Relaxed structures: Fm-3m Ca(100) on Im-3m Ta(110)

5 cells of Ca(100) on 10 of Ta(110), with [001] along [1-13]; the film is strained by +1.4% and −1.9% in the plane and +0.3% along its normal. The learned potential PET-MAD placed the film on the substrate, for up to three pairs of terminations. DFT then relaxed up to 6 Å on each side of the interface, with the rest of the substrate held and the rest of the film rigid, and the same atoms of each slab alone.

The interface (Ca25Ta50), relaxed in r2SCAN+rVV10:
75
Lattice="0.9509 5.3791 0 -14.2635 0 0 0 0 38.4" pbc="T T F"
Ta -12.361 2.687 7.627
Ta -9.508 2.687 7.627
Ta -6.656 2.687 7.627
Ta -3.803 2.687 7.627
Ta -0.95 2.687 7.627
Ta -10.459 5.377 7.627
Ta -7.607 5.377 7.627
Ta -4.754 5.377 7.627
Ta -1.901 5.377 7.627
Ta 0.952 5.377 7.627
Ta -13.312 1.344 9.833
Ta -10.46 1.344 9.833
Ta -7.607 1.344 9.833
Ta -4.754 1.344 9.833
Ta -1.902 1.344 9.833
Ta -11.411 4.034 9.833
Ta -8.558 4.034 9.833
Ta -5.705 4.034 9.833
Ta -2.852 4.034 9.833
Ta 0 4.034 9.833
Ta -11.411 0 12.197
Ta -8.558 0 12.197
Ta -5.705 0 12.197
Ta -2.853 0 12.197
Ta 0 0 12.197
Ta -12.362 2.69 12.197
Ta -9.509 2.69 12.197
Ta -6.656 2.69 12.197
Ta -3.804 2.69 12.197
Ta -0.951 2.69 12.197
Ta -10.462 1.329 14.519
Ta -7.608 1.349 14.536
Ta -4.754 1.341 14.491
Ta -1.901 1.344 14.54
Ta -13.308 1.364 14.506
Ta -11.408 4.036 14.51
Ta -8.558 4.03 14.527
Ta -5.717 4.023 14.505
Ta -2.843 4.041 14.511
Ta -0.003 4.039 14.52
Ta -0.003 0.08 16.728
Ta -3.795 2.655 16.695
Ta -4.76 5.375 16.683
Ta -8.549 0.009 16.84
Ta -9.511 2.62 16.773
Ta -12.367 2.745 16.758
Ta -10.453 5.309 16.791
Ta -6.659 2.738 16.852
Ta -0.96 2.716 16.852
Ta -1.899 5.335 16.875
Ca -6.306 0.431 19.657
Ca -11.776 1.484 19.664
Ca -3.025 2.562 19.671
Ca -8.576 3.673 19.675
Ca 0.208 4.678 19.664
Ca -9.031 0.957 22.57
Ca -0.285 2.023 22.565
Ca -5.798 3.107 22.564
Ca -11.316 4.179 22.579
Ca -2.567 5.253 22.56
Ca -6.275 0.414 25.36
Ca -11.79 1.49 25.36
Ca -3.042 2.566 25.36
Ca -8.557 3.642 25.36
Ca 0.191 4.717 25.36
Ca -9.032 0.948 28.131
Ca -0.283 2.024 28.131
Ca -5.799 3.1 28.131
Ca -11.314 4.176 28.131
Ca -2.565 5.252 28.131
Ca -6.27 0.406 30.825
Ca -11.785 1.482 30.825
Ca -3.037 2.558 30.825
Ca -8.552 3.633 30.825
Ca 0.196 4.709 30.825

The strained slab of Fm-3m Ca(100) alone (Ca25), relaxed in r2SCAN+rVV10:
25
Lattice="0.9509 5.3791 0 -14.2635 0 0 0 0 24" pbc="T T F"
Ca -6.275 0.41 6.536
Ca -11.79 1.486 6.536
Ca -3.042 2.562 6.536
Ca -8.557 3.638 6.536
Ca 0.191 4.713 6.536
Ca -9.036 0.952 9.23
Ca -0.288 2.028 9.23
Ca -5.803 3.104 9.23
Ca -11.319 4.18 9.23
Ca -2.57 5.256 9.23
Ca -6.28 0.418 12
Ca -11.795 1.494 12
Ca -3.047 2.57 12
Ca -8.562 3.646 12
Ca 0.186 4.722 12
Ca -9.037 0.953 14.77
Ca -0.288 2.029 14.77
Ca -5.804 3.104 14.77
Ca -11.319 4.18 14.77
Ca -2.571 5.256 14.77
Ca -6.275 0.41 17.464
Ca -11.79 1.486 17.464
Ca -3.042 2.562 17.464
Ca -8.557 3.638 17.464
Ca 0.191 4.714 17.464
